Relaxed crystal structures

NaV2O4 (Ama2), relaxed in r2SCAN+U:
{"group": "Ama2", "cell": {"a": 9.81, "b": 9.696, "c": 2.942}, "sites": [["Na", "4b", 0.25, 0.1121, 0], ["V", "8c", 0.0712, 0.3662, 0.0051], ["O", "4a", 0, 0, 0.0228], ["O", "4b", 0.25, 0.423, 0.0021], ["O", "8c", 0.1033, 0.2323, 0.4964]]}

NaTiVO4 (P21), relaxed in r2SCAN+U:
{"group": "P2_1", "cell": {"a": 2.96, "b": 9.996, "c": 5.071, "beta": 105.44}, "sites": [["Na", "2a", 0.1015, 0, 0.2261], ["Ti", "2a", 0.3848, 0.8204, 0.7409], ["V", "2a", 0.358, 0.1739, 0.7256], ["O", "2a", 0.0126, 0.2495, 0.0017], ["O", "2a", 0.2504, 0.351, 0.5166], ["O", "2a", 0.2823, 0.6427, 0.5355], ["O", "2a", 0.4266, 0.9928, 0.8634]]}

NaTi2VO6 (C2/m), relaxed in r2SCAN+U:
{"group": "C2/m", "cell": {"a": 15.075, "b": 3.782, "c": 9.366, "beta": 121.43}, "sites": [["Na", "4i", 0.5109, 0, 0.6818], ["Ti", "4i", 0.1016, 0, 0.0043], ["V", "4i", 0.1696, 0, 0.3835], ["Ti", "4i", 0.214, 0, 0.7382], ["O", "4i", 0.0391, 0, 0.1544], ["O", "4i", 0.245, 0, 0.2396], ["O", "4i", 0.3042, 0, 0.6159], ["O", "4i", 0.1061, 0, 0.5138], ["O", "4i", 0.3636, 0, 0.9584], ["O", "4i", 0.1337, 0, 0.8289]]}

NaTi2VO6 (C2/m), relaxed in r2SCAN+U:
{"group": "C2/m", "cell": {"a": 15.314, "b": 3.8, "c": 9.357, "beta": 122.09}, "sites": [["Na", "4i", 0.5277, 0, 0.7036], ["V", "4i", 0.1055, 0, 0.0158], ["Ti", "4i", 0.1615, 0, 0.3791], ["Ti", "4i", 0.2187, 0, 0.7522], ["O", "4i", 0.0448, 0, 0.1647], ["O", "4i", 0.2485, 0, 0.2506], ["O", "4i", 0.3043, 0, 0.6064], ["O", "4i", 0.1062, 0, 0.5072], ["O", "4i", 0.3593, 0, 0.9552], ["O", "4i", 0.1372, 0, 0.8301]]}

NaNbV2O6 (C2/m), relaxed in r2SCAN+U:
{"group": "C2/m", "cell": {"a": 15.61, "b": 3.856, "c": 9.573, "beta": 123.78}, "sites": [["Na", "4i", 0.5023, 0, 0.7018], ["V", "4i", 0.0999, 0, 0.0128], ["V", "4i", 0.1718, 0, 0.3749], ["Nb", "4i", 0.2098, 0, 0.7415], ["O", "4i", 0.0442, 0, 0.1609], ["O", "4i", 0.2502, 0, 0.2444], ["O", "4i", 0.3035, 0, 0.6106], ["O", "4i", 0.1085, 0, 0.5102], ["O", "4i", 0.3597, 0, 0.9545], ["O", "4i", 0.1306, 0, 0.8253]]}

NaTiV2O6 (C2/m), relaxed in r2SCAN+U:
{"group": "C2/m", "cell": {"a": 14.993, "b": 3.806, "c": 9.256, "beta": 121.52}, "sites": [["Na", "4i", 0.5295, 0, 0.6966], ["Ti", "4i", 0.1046, 0, -0.0011], ["V", "4i", 0.1611, 0, 0.3853], ["V", "4i", 0.226, 0, 0.7459], ["O", "4i", 0.0407, 0, 0.1603], ["O", "4i", 0.2385, 0, 0.2442], ["O", "4i", 0.303, 0, 0.6038], ["O", "4i", 0.098, 0, 0.4934], ["O", "4i", 0.3685, 0, 0.9676], ["O", "4i", 0.139, 0, 0.8326]]}
